Relaxed surfaces of AsHf4N4Cl2 (R-3m)

Miller indices refer to the conventional cell with roughly a = 3.5 Å, c = 48.6 Å. A slab's termination, or an adsorbate's site, needn't be the most stable one. Unless it was free, the lattice is the bulk crystal's, which may come from another functional.

A (0001) slab (1 As, 2 Cl, 4 Hf and 4 N atoms), relaxed in r2SCAN+rVV10:
11
Lattice="3.5494 0 0 -1.7747 3.0739 0 0 0 28.1925" pbc="T T F"
Cl 0 0 7.496
Hf 0 2.049 9.308
N 1.775 1.025 9.757
N 0 2.049 11.49
Hf 1.775 1.025 11.936
As 0 0 14.096
Hf 0 2.049 16.257
N 1.775 1.025 16.702
N 0 2.049 18.436
Hf 1.775 1.025 18.885
Cl 0 0 20.696
